Relaxed point defects in YIr2B2C (I4/mmm)

Each is one defect in a periodic cell, named by the atoms that it adds and removes. Nearby atoms may have rearranged, and its site needn't be the most stable one. Unless it was free, the lattice is the bulk crystal's, which may come from another functional.

One interstitial H atom (B4C2HIr4Y2), relaxed in r2SCAN with the lattice free:
13
Lattice="3.8646 3.7765 0 -1.9336 1.8895 -5.2148 -7.7343 7.5579 -10.4297" pbc="T T T"
Ir -7.73 9.46 -13.09
Ir -5.815 11.352 -13.095
B -5.804 9.459 -11.968
Y -3.739 11.191 -10.462
B -5.808 5.706 -8.886
Ir -3.862 5.681 -7.833
Ir -1.948 7.573 -7.828
B -3.875 3.816 -6.822
Y -2.075 5.566 -5.247
H 0.01 6.23 -5.247
C 0.03 7.334 -5.247
B -0.003 3.791 -3.741
C 1.882 1.877 -0.032
